Relaxed structures from a DFT study of an adlayer of SiH on Si-terminated MnP-type RhSi(011) (axes b < a < c)

They can include metastable forms and reference structures, such as a clean host or a free molecule. Learned potentials proposed many of the starting structures, and made any amorphous part.

A slab (H8Rh48Si56), relaxed in rev-vdW-DF2 with the first 48 atoms held:
112
Lattice="13.2151 0 0 -5.5688 11.9845 0 0 0 25" pbc="T T F"
Si 12.645 1.027 6
Si 5.431 1.414 6
Si 7.949 4.023 6
Si 0.735 4.41 6
Si 3.253 7.019 6
Si 9.255 7.406 6
Si -1.443 10.016 6
Si 4.559 10.403 6
Rh 10.353 0.718 6.726
Rh 1.421 2.201 6.726
Rh 5.657 3.714 6.726
Rh 9.94 5.197 6.726
Rh 0.961 6.71 6.726
Rh 5.244 8.194 6.726
Rh -3.735 9.707 6.726
Rh 0.548 11.19 6.726
Rh 3.475 0.243 6.992
Rh 7.711 1.756 6.992
Rh -1.221 3.239 6.992
Rh 3.015 4.752 6.992
Rh 7.298 6.235 6.992
Rh -1.681 7.748 6.992
Rh 2.602 9.231 6.992
Rh 6.838 10.744 6.992
Si 3.701 2.543 7.718
Si 9.702 2.93 7.718
Si -0.995 5.539 7.718
Si 5.006 5.926 7.718
Si 7.524 8.535 7.718
Si 0.31 8.922 7.718
Si 2.828 11.531 7.718
Si -4.386 11.918 7.718
Si 0.161 2.173 8.795
Si 6.162 2.559 8.795
Si 8.68 5.169 8.795
Si 1.466 5.556 8.795
Si 3.984 8.165 8.795
Si -3.23 8.552 8.795
Si -0.712 11.161 8.795
Si 5.289 11.548 8.795
Rh 6.848 0.35 9.521
Rh 11.084 1.863 9.521
Rh 2.152 3.346 9.521
Rh 6.388 4.859 9.521
Rh -2.544 6.343 9.521
Rh 1.692 7.856 9.521
Rh 5.975 9.339 9.521
Rh -3.004 10.852 9.521
Rh 4.216 1.405 9.773
Rh 8.432 2.913 9.77
Rh -0.483 4.386 9.784
Rh 3.769 5.934 9.759
Rh 8.05 7.401 9.779
Rh -0.936 8.909 9.793
Rh 3.35 10.401 9.816
Rh 7.592 11.899 9.83
Si 9.117 0.726 10.47
Si 1.936 1.095 10.512
Si 4.464 3.711 10.491
Si 10.437 4.082 10.468
Si -0.284 6.703 10.49
Si 5.775 7.067 10.505
Si 8.243 9.697 10.516
Si 1.049 10.059 10.562
Si 5.627 0.402 11.544
Si 2.239 6.793 11.547
Si -2.456 9.78 11.521
Si 11.662 0.733 11.551
Si 0.946 3.359 11.639
Si 4.771 9.412 11.643
Si 6.96 3.812 11.675
Si 9.423 6.401 11.663
Rh 2.908 4.571 12.165
Rh 3.376 0.138 12.321
Rh 7.616 1.561 12.345
Rh -1.335 3.032 12.327
Rh 7.109 6.134 12.332
Rh 2.449 9.08 12.383
Rh 9.25 4.068 12.493
Rh 0.276 5.572 12.477
Rh -1.768 7.548 12.461
Rh 8.823 8.576 12.512
Rh 4.084 11.544 12.522
Rh 4.464 7.125 12.586
Rh 6.773 10.572 12.56
Rh 0.701 1.082 12.681
Rh 4.969 2.611 12.681
Rh -0.31 10.033 12.733
Si -2.021 5.277 13.084
Si 9.91 1.873 13.207
Si 6.517 8.28 13.173
Si 5.237 4.954 13.307
Si 0.567 7.818 13.345
Si 1.797 11.242 13.274
Si 2.669 2.309 13.36
Si -3.989 10.828 13.384
Si -2.383 9.133 14.172
Si 6.339 1.431 14.327
Si 12.317 1.834 14.341
Si -0.877 11.699 14.316
Si 5.652 11.716 14.342
Si 2.323 5.301 14.394
Si 2.797 7.645 14.394
Si 3.984 3.62 14.889
H 1.051 4.865 15.099
H 6.846 1.986 15.626
H -2.298 8.631 15.592
H -0.699 2.534 15.654
H 3.078 8.336 15.697
H 5.381 11.163 15.716
H -1.474 11.502 15.685
H 4.543 3.078 16.185

A slab (H8Rh48Si56), relaxed in rev-vdW-DF2 with the first 48 atoms held:
112
Lattice="13.2151 0 0 -5.5688 11.9845 0 0 0 25" pbc="T T F"
Si 12.645 1.027 6
Si 5.431 1.414 6
Si 7.949 4.023 6
Si 0.735 4.41 6
Si 3.253 7.019 6
Si 9.255 7.406 6
Si -1.443 10.016 6
Si 4.559 10.403 6
Rh 10.353 0.718 6.726
Rh 1.421 2.201 6.726
Rh 5.657 3.714 6.726
Rh 9.94 5.197 6.726
Rh 0.961 6.71 6.726
Rh 5.244 8.194 6.726
Rh -3.735 9.707 6.726
Rh 0.548 11.19 6.726
Rh 3.475 0.243 6.992
Rh 7.711 1.756 6.992
Rh -1.221 3.239 6.992
Rh 3.015 4.752 6.992
Rh 7.298 6.235 6.992
Rh -1.681 7.748 6.992
Rh 2.602 9.231 6.992
Rh 6.838 10.744 6.992
Si 3.701 2.543 7.718
Si 9.702 2.93 7.718
Si -0.995 5.539 7.718
Si 5.006 5.926 7.718
Si 7.524 8.535 7.718
Si 0.31 8.922 7.718
Si 2.828 11.531 7.718
Si -4.386 11.918 7.718
Si 0.161 2.173 8.795
Si 6.162 2.559 8.795
Si 8.68 5.169 8.795
Si 1.466 5.556 8.795
Si 3.984 8.165 8.795
Si -3.23 8.552 8.795
Si -0.712 11.161 8.795
Si 5.289 11.548 8.795
Rh 6.848 0.35 9.521
Rh 11.084 1.863 9.521
Rh 2.152 3.346 9.521
Rh 6.388 4.859 9.521
Rh -2.544 6.343 9.521
Rh 1.692 7.856 9.521
Rh 5.975 9.339 9.521
Rh -3.004 10.852 9.521
Rh 4.227 1.42 9.788
Rh 8.435 2.913 9.774
Rh -0.462 4.403 9.82
Rh 8.058 7.404 9.775
Rh -0.939 8.91 9.79
Rh 3.346 10.4 9.821
Rh 7.591 11.903 9.833
Rh 3.765 5.919 9.854
Si 9.117 0.726 10.474
Si 1.941 1.098 10.494
Si 4.443 3.718 10.526
Si 10.45 4.072 10.48
Si -0.285 6.72 10.467
Si 5.798 7.067 10.494
Si 8.241 9.7 10.512
Si 1.043 10.063 10.551
Si 5.642 0.37 11.541
Si 2.249 6.776 11.541
Si -2.47 9.752 11.51
Si 11.646 0.742 11.551
Si 4.769 9.407 11.635
Si 1.002 3.354 11.665
Si 6.97 3.81 11.665
Si 9.449 6.377 11.658
Rh 3.369 0.106 12.284
Rh 7.622 1.569 12.346
Rh 7.136 6.14 12.318
Rh -1.31 3.021 12.382
Rh 2.441 9.086 12.398
Rh 9.263 4.066 12.502
Rh 2.955 4.576 12.547
Rh 0.285 5.528 12.487
Rh -1.758 7.537 12.456
Rh 8.826 8.553 12.495
Rh 6.761 10.549 12.548
Rh 4.079 11.533 12.524
Rh 0.681 1.022 12.639
Rh 4.967 2.563 12.595
Rh 4.46 7.115 12.582
Rh -0.319 10.043 12.729
Si -2.005 5.256 13.139
Si 9.912 1.868 13.218
Si 0.543 7.834 13.239
Si 6.535 8.273 13.178
Si 1.802 11.268 13.299
Si 2.619 2.149 13.378
Si 5.37 4.984 13.35
Si -4.006 10.801 13.372
Si -2.405 9.121 14.164
Si 6.331 1.43 14.332
Si 12.352 1.778 14.349
Si 1.783 5.752 14.348
Si -0.906 11.723 14.299
Si 5.644 11.687 14.345
Si 2.944 7.81 14.354
Si 3.952 3.591 14.576
H 6.796 1.998 15.643
H -2.314 8.634 15.589
H -0.598 2.445 15.669
H 1.392 5.189 15.688
H 3.134 8.473 15.689
H 5.367 11.113 15.708
H -1.524 11.553 15.663
H 3.871 3.798 16.053

A slab (H12Rh48Si60), relaxed in rev-vdW-DF2 with the first 48 atoms held:
120
Lattice="13.2151 0 0 -5.5688 11.9845 0 0 0 25" pbc="T T F"
Si 12.645 1.027 6
Si 5.431 1.414 6
Si 7.949 4.023 6
Si 0.735 4.41 6
Si 3.253 7.019 6
Si 9.255 7.406 6
Si -1.443 10.016 6
Si 4.559 10.403 6
Rh 10.353 0.718 6.726
Rh 1.421 2.201 6.726
Rh 5.657 3.714 6.726
Rh 9.94 5.197 6.726
Rh 0.961 6.71 6.726
Rh 5.244 8.194 6.726
Rh -3.735 9.707 6.726
Rh 0.548 11.19 6.726
Rh 3.475 0.243 6.992
Rh 7.711 1.756 6.992
Rh -1.221 3.239 6.992
Rh 3.015 4.752 6.992
Rh 7.298 6.235 6.992
Rh -1.681 7.748 6.992
Rh 2.602 9.231 6.992
Rh 6.838 10.744 6.992
Si 3.701 2.543 7.718
Si 9.702 2.93 7.718
Si -0.995 5.539 7.718
Si 5.006 5.926 7.718
Si 7.524 8.535 7.718
Si 0.31 8.922 7.718
Si 2.828 11.531 7.718
Si -4.386 11.918 7.718
Si 0.161 2.173 8.795
Si 6.162 2.559 8.795
Si 8.68 5.169 8.795
Si 1.466 5.556 8.795
Si 3.984 8.165 8.795
Si -3.23 8.552 8.795
Si -0.712 11.161 8.795
Si 5.289 11.548 8.795
Rh 6.848 0.35 9.521
Rh 11.084 1.863 9.521
Rh 2.152 3.346 9.521
Rh 6.388 4.859 9.521
Rh -2.544 6.343 9.521
Rh 1.692 7.856 9.521
Rh 5.975 9.339 9.521
Rh -3.004 10.852 9.521
Rh 4.219 1.404 9.798
Rh 8.449 2.927 9.809
Rh -0.477 4.411 9.811
Rh 3.756 5.912 9.757
Rh 8.058 7.41 9.762
Rh -0.936 8.914 9.8
Rh 3.336 10.376 9.829
Rh 7.585 11.909 9.811
Si 5.78 7.093 10.442
Si 9.106 0.709 10.454
Si 1.936 1.075 10.499
Si 4.431 3.712 10.484
Si 10.44 4.083 10.482
Si -0.259 6.701 10.498
Si 8.236 9.713 10.502
Si 1.06 10.042 10.563
Si 5.618 0.319 11.529
Si 11.606 0.73 11.533
Si 0.917 3.363 11.58
Si 9.427 6.36 11.589
Si 2.267 6.736 11.566
Si -2.509 9.743 11.587
Si 6.898 3.779 11.655
Si 4.774 9.321 11.664
Rh 7.571 1.527 12.317
Rh -1.398 3.014 12.307
Rh 2.926 4.512 12.331
Rh 7.153 6.072 12.256
Rh -1.752 7.488 12.347
Rh 3.357 0.055 12.355
Rh 4.443 6.987 12.433
Rh 6.725 10.579 12.418
Rh 8.767 8.494 12.483
Rh 4.05 11.514 12.497
Rh 0.652 1.104 12.596
Rh 4.983 2.523 12.568
Rh 9.164 4.072 12.598
Rh 2.49 9.054 12.57
Rh 0.284 5.502 12.677
Rh -0.26 10.021 12.722
Si 0.587 7.789 13.125
Si 9.811 1.845 13.162
Si 2.719 2.265 13.187
Si -2.03 5.231 13.154
Si -4.204 10.912 13.319
Si 1.797 11.274 13.326
Si 5.152 4.888 13.401
Si 6.52 8.227 13.358
Si 6.296 1.46 14.332
Si 8.171 5.479 14.342
Si -0.896 11.71 14.325
Si 5.705 11.705 14.27
Si 1.665 4.467 14.384
Si 3.469 7.854 14.43
Si -1.506 8.734 14.434
Si 12.007 2.007 14.507
Si -3.753 9.173 14.723
Si 1.096 2.191 14.911
H 9.168 6.391 15.029
H 2.423 7.104 15.224
Si 6.085 5.454 15.486
Si 5.585 7.81 15.471
H 6.816 1.984 15.639
H 11.382 2.822 15.617
H 2.392 4.949 15.612
H -0.803 8.051 15.584
H 5.453 11.067 15.613
H -1.452 11.486 15.708
H 8.736 8.853 15.994
H 1.677 1.405 16.051
H 5.968 8.522 16.744
H 5.87 4.745 16.797

A slab (H12Rh48Si60), relaxed in rev-vdW-DF2 with the first 48 atoms held:
120
Lattice="13.2151 0 0 -5.5688 11.9845 0 0 0 25" pbc="T T F"
Si 12.645 1.027 6
Si 5.431 1.414 6
Si 7.949 4.023 6
Si 0.735 4.41 6
Si 3.253 7.019 6
Si 9.255 7.406 6
Si -1.443 10.016 6
Si 4.559 10.403 6
Rh 10.353 0.718 6.726
Rh 1.421 2.201 6.726
Rh 5.657 3.714 6.726
Rh 9.94 5.197 6.726
Rh 0.961 6.71 6.726
Rh 5.244 8.194 6.726
Rh -3.735 9.707 6.726
Rh 0.548 11.19 6.726
Rh 3.475 0.243 6.992
Rh 7.711 1.756 6.992
Rh -1.221 3.239 6.992
Rh 3.015 4.752 6.992
Rh 7.298 6.235 6.992
Rh -1.681 7.748 6.992
Rh 2.602 9.231 6.992
Rh 6.838 10.744 6.992
Si 3.701 2.543 7.718
Si 9.702 2.93 7.718
Si -0.995 5.539 7.718
Si 5.006 5.926 7.718
Si 7.524 8.535 7.718
Si 0.31 8.922 7.718
Si 2.828 11.531 7.718
Si -4.386 11.918 7.718
Si 0.161 2.173 8.795
Si 6.162 2.559 8.795
Si 8.68 5.169 8.795
Si 1.466 5.556 8.795
Si 3.984 8.165 8.795
Si -3.23 8.552 8.795
Si -0.712 11.161 8.795
Si 5.289 11.548 8.795
Rh 6.848 0.35 9.521
Rh 11.084 1.863 9.521
Rh 2.152 3.346 9.521
Rh 6.388 4.859 9.521
Rh -2.544 6.343 9.521
Rh 1.692 7.856 9.521
Rh 5.975 9.339 9.521
Rh -3.004 10.852 9.521
Rh 4.217 1.406 9.74
Rh 8.45 2.903 9.78
Rh -0.468 4.42 9.759
Rh 3.764 5.892 9.839
Rh 8.049 7.405 9.825
Rh -0.94 8.933 9.781
Rh 3.355 10.4 9.796
Rh 7.588 11.919 9.805
Si -0.281 6.723 10.425
Si 9.115 0.717 10.501
Si 1.935 1.087 10.52
Si 10.429 4.079 10.514
Si 5.755 7.074 10.52
Si 8.266 9.706 10.486
Si 1.073 10.099 10.478
Si 4.431 3.652 10.558
Si 6.973 3.729 11.546
Si 2.266 6.761 11.549
Si 5.654 0.402 11.612
Si 11.605 0.742 11.583
Si 0.958 3.38 11.599
Si 9.445 6.317 11.606
Si 4.735 9.349 11.588
Si -2.51 9.764 11.646
Rh 3.302 0.12 12.208
Rh -1.333 3.097 12.185
Rh 7.146 6.029 12.342
Rh -1.801 7.52 12.303
Rh 2.425 9.064 12.31
Rh 6.754 10.513 12.305
Rh 7.646 1.585 12.428
Rh -0.292 10.063 12.43
Rh 0.283 5.55 12.46
Rh 2.904 4.586 12.557
Rh 4.479 7.121 12.633
Rh 8.796 8.517 12.623
Rh 4.086 11.492 12.577
Rh 9.211 4.072 12.702
Rh 0.637 1.093 12.759
Rh 4.962 2.521 12.816
Si 5.203 4.878 13.108
Si 0.428 7.895 13.092
Si -1.908 5.211 13.236
Si 2.62 2.287 13.271
Si 6.562 8.253 13.288
Si -4.189 10.835 13.337
Si 10 1.81 13.383
Si 1.806 11.282 13.384
Si 12.201 2.007 14.273
Si 6.863 2.734 14.345
Si 1.808 5.809 14.325
Si 5.433 10.591 14.337
Si -3.049 7.606 14.362
Si 7.465 5.029 14.521
Si 2.588 8.082 14.506
Si -0.191 11.1 14.605
Si 4.227 1.151 14.835
Si 1.865 0.488 14.914
Si 9.757 5.332 14.997
Si 4.893 8.332 14.961
H -0.671 2.805 15.504
H -2.402 8.345 15.506
H 6.083 11.28 15.515
H 6.8 5.803 15.636
H 1.935 8.902 15.599
H 6.978 2.039 15.678
H 1.488 5.199 15.668
H -0.392 10.195 15.789
H 4.401 1.893 16.14
H 1.117 0.867 16.171
H 10.251 4.667 16.249
H 5.376 7.634 16.198

A slab (H12Rh48Si60), relaxed in rev-vdW-DF2 with the first 48 atoms held:
120
Lattice="13.2151 0 0 -5.5688 11.9845 0 0 0 25" pbc="T T F"
Si 12.645 1.027 6
Si 5.431 1.414 6
Si 7.949 4.023 6
Si 0.735 4.41 6
Si 3.253 7.019 6
Si 9.255 7.406 6
Si -1.443 10.016 6
Si 4.559 10.403 6
Rh 10.353 0.718 6.726
Rh 1.421 2.201 6.726
Rh 5.657 3.714 6.726
Rh 9.94 5.197 6.726
Rh 0.961 6.71 6.726
Rh 5.244 8.194 6.726
Rh -3.735 9.707 6.726
Rh 0.548 11.19 6.726
Rh 3.475 0.243 6.992
Rh 7.711 1.756 6.992
Rh -1.221 3.239 6.992
Rh 3.015 4.752 6.992
Rh 7.298 6.235 6.992
Rh -1.681 7.748 6.992
Rh 2.602 9.231 6.992
Rh 6.838 10.744 6.992
Si 3.701 2.543 7.718
Si 9.702 2.93 7.718
Si -0.995 5.539 7.718
Si 5.006 5.926 7.718
Si 7.524 8.535 7.718
Si 0.31 8.922 7.718
Si 2.828 11.531 7.718
Si -4.386 11.918 7.718
Si 0.161 2.173 8.795
Si 6.162 2.559 8.795
Si 8.68 5.169 8.795
Si 1.466 5.556 8.795
Si 3.984 8.165 8.795
Si -3.23 8.552 8.795
Si -0.712 11.161 8.795
Si 5.289 11.548 8.795
Rh 6.848 0.35 9.521
Rh 11.084 1.863 9.521
Rh 2.152 3.346 9.521
Rh 6.388 4.859 9.521
Rh -2.544 6.343 9.521
Rh 1.692 7.856 9.521
Rh 5.975 9.339 9.521
Rh -3.004 10.852 9.521
Rh -0.942 8.923 9.727
Rh 4.226 1.414 9.771
Rh 8.464 2.919 9.779
Rh -0.475 4.409 9.824
Rh 3.757 5.93 9.784
Rh 8.057 7.402 9.774
Rh 3.342 10.377 9.796
Rh 7.586 11.918 9.79
Si 9.13 0.673 10.487
Si 1.942 1.067 10.549
Si 4.425 3.713 10.467
Si 10.439 4.088 10.493
Si -0.271 6.716 10.494
Si 5.782 7.085 10.473
Si 8.253 9.723 10.471
Si 1.045 10.06 10.518
Si 11.629 0.734 11.543
Si 5.561 0.297 11.611
Si 0.891 3.359 11.61
Si 6.922 3.722 11.556
Si 9.459 6.321 11.638
Si 2.223 6.735 11.619
Si 4.779 9.335 11.61
Si -2.475 9.765 11.61
Rh 7.634 1.498 12.213
Rh -1.754 7.502 12.177
Rh 3.269 0.111 12.293
Rh 11.773 3.035 12.332
Rh 2.908 4.525 12.3
Rh 7.148 6.037 12.272
Rh 8.799 8.466 12.417
Rh 2.412 9.032 12.386
Rh 6.767 10.581 12.372
Rh 4.996 2.53 12.512
Rh 4.454 7.044 12.455
Rh 9.135 4.062 12.627
Rh -0.259 10.009 12.577
Rh 0.624 1.139 12.695
Rh 0.241 5.537 12.713
Rh 4.03 11.439 12.707
Si 9.807 1.833 13.148
Si 2.771 2.236 13.234
Si 5.182 4.899 13.167
Si 0.514 7.862 13.226
Si -2.105 5.281 13.339
Si 6.623 8.257 13.3
Si -4.145 10.876 13.326
Si 1.587 11.309 13.344
Si 7.575 4.831 14.328
Si 5.847 11.675 14.295
Si 1.684 4.542 14.355
Si 3.453 9.768 14.439
Si 12.066 2.005 14.5
Si 7.275 1.261 14.619
Si -3.487 9.017 14.581
Si 4.851 7.961 14.699
Si -1.144 8.969 14.723
Si 5.881 3.123 14.763
Si -0.849 6.508 14.879
Si 1.16 2.299 14.966
H 8.555 1.409 15.42
H 2.32 5.263 15.512
H 11.428 2.782 15.63
H 7.776 5.678 15.559
H 2.6 10.026 15.656
H 5.868 11.032 15.661
H 9.001 8.515 15.801
H 4.771 7.105 15.928
H 5.003 3.277 15.972
H -0.526 9.512 15.988
H -0.172 5.933 16.106
H 1.709 1.59 16.168

A slab (H16Rh48Si64), relaxed in rev-vdW-DF2 with the first 48 atoms held:
128
Lattice="13.2151 0 0 -5.5688 11.9845 0 0 0 25" pbc="T T F"
Si 12.645 1.027 6
Si 5.431 1.414 6
Si 7.949 4.023 6
Si 0.735 4.41 6
Si 3.253 7.019 6
Si 9.255 7.406 6
Si -1.443 10.016 6
Si 4.559 10.403 6
Rh 10.353 0.718 6.726
Rh 1.421 2.201 6.726
Rh 5.657 3.714 6.726
Rh 9.94 5.197 6.726
Rh 0.961 6.71 6.726
Rh 5.244 8.194 6.726
Rh -3.735 9.707 6.726
Rh 0.548 11.19 6.726
Rh 3.475 0.243 6.992
Rh 7.711 1.756 6.992
Rh -1.221 3.239 6.992
Rh 3.015 4.752 6.992
Rh 7.298 6.235 6.992
Rh -1.681 7.748 6.992
Rh 2.602 9.231 6.992
Rh 6.838 10.744 6.992
Si 3.701 2.543 7.718
Si 9.702 2.93 7.718
Si -0.995 5.539 7.718
Si 5.006 5.926 7.718
Si 7.524 8.535 7.718
Si 0.31 8.922 7.718
Si 2.828 11.531 7.718
Si -4.386 11.918 7.718
Si 0.161 2.173 8.795
Si 6.162 2.559 8.795
Si 8.68 5.169 8.795
Si 1.466 5.556 8.795
Si 3.984 8.165 8.795
Si -3.23 8.552 8.795
Si -0.712 11.161 8.795
Si 5.289 11.548 8.795
Rh 6.848 0.35 9.521
Rh 11.084 1.863 9.521
Rh 2.152 3.346 9.521
Rh 6.388 4.859 9.521
Rh -2.544 6.343 9.521
Rh 1.692 7.856 9.521
Rh 5.975 9.339 9.521
Rh -3.004 10.852 9.521
Rh -0.923 8.924 9.739
Rh 4.226 1.401 9.758
Rh 8.464 2.94 9.77
Rh -0.468 4.418 9.8
Rh 3.754 5.921 9.764
Rh 8.058 7.42 9.765
Rh 3.314 10.353 9.808
Rh 7.571 11.924 9.847
Si 10.45 4.095 10.44
Si 5.774 7.101 10.439
Si 9.134 0.66 10.523
Si 1.951 1.088 10.475
Si 4.428 3.7 10.505
Si -0.239 6.716 10.473
Si 8.218 9.727 10.51
Si 1.058 10.014 10.657
Si 5.621 0.315 11.57
Si 0.908 3.36 11.57
Si 6.87 3.791 11.621
Si 9.444 6.388 11.581
Si 2.246 6.799 11.616
Si -2.462 9.723 11.56
Si 11.599 0.722 11.657
Si 4.766 9.401 11.655
Rh -1.712 7.536 12.135
Rh 3.322 0.02 12.217
Rh 7.601 1.593 12.178
Rh 7.147 6.088 12.24
Rh -1.424 3.098 12.282
Rh 2.913 4.526 12.327
Rh 4.436 7.022 12.428
Rh 0.667 1.075 12.544
Rh 9.15 4.152 12.521
Rh 8.796 8.493 12.475
Rh 6.726 10.531 12.51
Rh 4.984 2.579 12.595
Rh 0.293 5.561 12.712
Rh 2.483 9.163 12.67
Rh 4.065 11.625 12.834
Rh -0.258 10.111 12.898
Si 9.755 2.002 13.136
Si 2.699 2.259 13.216
Si -2.074 5.322 13.238
Si 0.495 7.879 13.219
Si 5.165 4.909 13.356
Si 6.529 8.162 13.381
Si -4.164 10.888 13.36
Si 1.708 11.439 13.509
Si 1.63 4.376 14.334
Si 8.177 5.394 14.326
Si 6.566 1.548 14.351
Si 3.537 7.652 14.523
Si -1.709 11.373 14.502
Si 11.791 2.653 14.626
Si -3.492 8.951 14.608
Si 5.892 10.675 14.709
Si 0.807 2.127 14.784
Si 3.626 10.008 14.785
Si 4.259 1.642 14.919
Si -0.777 6.343 14.857
Si -1.149 8.728 14.892
Si 10.414 0.744 15.057
H 9.108 6.333 15.066
H 2.385 7.009 15.243
H 7.29 2.286 15.438
H 11.259 3.728 15.539
Si 6.151 5.196 15.465
Si 5.678 7.511 15.517
H 2.235 4.864 15.621
H 6.836 10.388 15.848
H 8.957 8.759 15.889
H -1.992 10.863 15.897
H 1.291 1.423 16.019
H 2.828 10.479 15.968
H 9.391 0.917 16.137
H -0.181 5.791 16.134
H 4.241 2.424 16.206
H -0.548 9.128 16.216
H 5.897 4.461 16.749
H 5.946 8.21 16.823

A slab (H16Rh48Si64), relaxed in rev-vdW-DF2 with the first 48 atoms held:
128
Lattice="13.2151 0 0 -5.5688 11.9845 0 0 0 25" pbc="T T F"
Si 12.645 1.027 6
Si 5.431 1.414 6
Si 7.949 4.023 6
Si 0.735 4.41 6
Si 3.253 7.019 6
Si 9.255 7.406 6
Si -1.443 10.016 6
Si 4.559 10.403 6
Rh 10.353 0.718 6.726
Rh 1.421 2.201 6.726
Rh 5.657 3.714 6.726
Rh 9.94 5.197 6.726
Rh 0.961 6.71 6.726
Rh 5.244 8.194 6.726
Rh -3.735 9.707 6.726
Rh 0.548 11.19 6.726
Rh 3.475 0.243 6.992
Rh 7.711 1.756 6.992
Rh -1.221 3.239 6.992
Rh 3.015 4.752 6.992
Rh 7.298 6.235 6.992
Rh -1.681 7.748 6.992
Rh 2.602 9.231 6.992
Rh 6.838 10.744 6.992
Si 3.701 2.543 7.718
Si 9.702 2.93 7.718
Si -0.995 5.539 7.718
Si 5.006 5.926 7.718
Si 7.524 8.535 7.718
Si 0.31 8.922 7.718
Si 2.828 11.531 7.718
Si -4.386 11.918 7.718
Si 0.161 2.173 8.795
Si 6.162 2.559 8.795
Si 8.68 5.169 8.795
Si 1.466 5.556 8.795
Si 3.984 8.165 8.795
Si -3.23 8.552 8.795
Si -0.712 11.161 8.795
Si 5.289 11.548 8.795
Rh 6.848 0.35 9.521
Rh 11.084 1.863 9.521
Rh 2.152 3.346 9.521
Rh 6.388 4.859 9.521
Rh -2.544 6.343 9.521
Rh 1.692 7.856 9.521
Rh 5.975 9.339 9.521
Rh -3.004 10.852 9.521
Rh -0.477 4.398 9.749
Rh -0.912 8.918 9.747
Rh 4.213 1.408 9.769
Rh 8.458 2.937 9.809
Rh 3.749 5.928 9.783
Rh 8.058 7.409 9.756
Rh 3.314 10.345 9.806
Rh 7.571 11.914 9.773
Si 5.78 7.097 10.444
Si 9.109 0.696 10.463
Si 1.897 1.085 10.528
Si 4.423 3.713 10.471
Si 10.455 4.098 10.451
Si -0.238 6.679 10.517
Si 8.249 9.728 10.463
Si 1.061 10.018 10.65
Si 5.65 0.328 11.536
Si 11.589 0.769 11.612
Si 0.908 3.356 11.56
Si 6.904 3.785 11.639
Si 9.44 6.362 11.564
Si -2.414 9.753 11.569
Si 2.223 6.78 11.654
Si 4.72 9.33 11.694
Rh -1.388 3.108 12.248
Rh 7.156 6.074 12.246
Rh -1.688 7.532 12.15
Rh 3.35 0.09 12.274
Rh 7.603 1.58 12.297
Rh 6.739 10.494 12.296
Rh 2.913 4.519 12.363
Rh 4.434 7.004 12.424
Rh 8.823 8.479 12.417
Rh 4.089 11.555 12.424
Rh 4.969 2.537 12.541
Rh 9.175 4.116 12.557
Rh 2.428 9.107 12.737
Rh 0.592 1.002 12.751
Rh -0.232 10.136 12.856
Rh 0.262 5.516 12.997
Si 2.721 2.24 13.215
Si 9.848 1.945 13.304
Si -2.175 5.436 13.318
Si 0.459 7.883 13.305
Si 6.577 8.224 13.328
Si -4.074 10.838 13.273
Si 5.182 4.885 13.366
Si 1.894 11.422 13.464
Si 4.631 0.007 14.279
Si 6.358 1.621 14.311
Si 8.17 5.37 14.329
Si -0.563 3.515 14.359
Si 1.861 4.395 14.419
Si 6.685 11.631 14.352
Si 3.76 7.574 14.614
Si -3.556 9.047 14.612
Si 1.094 1.964 14.88
Si -1.244 8.972 14.871
Si -0.935 6.572 14.982
H 9.069 6.346 15.053
Si 2.583 9.453 15.205
Si 10.434 0.851 15.272
H 2.764 6.643 15.256
Si 6.148 5.262 15.48
Si 5.909 7.63 15.512
H 7.337 10.891 15.501
H 6.783 2.274 15.591
H -1.395 3.808 15.576
H -1.666 11.9 15.598
Si 2.902 11.646 15.721
H 2.298 4.667 15.826
H 8.863 8.703 15.836
H 1.354 9.017 15.951
H -0.774 9.427 16.232
H 1.379 1.51 16.274
H -0.355 6.046 16.278
H 10.809 1.576 16.545
H 5.868 4.586 16.793
H 6.219 8.347 16.796
H 7.713 0.066 16.956
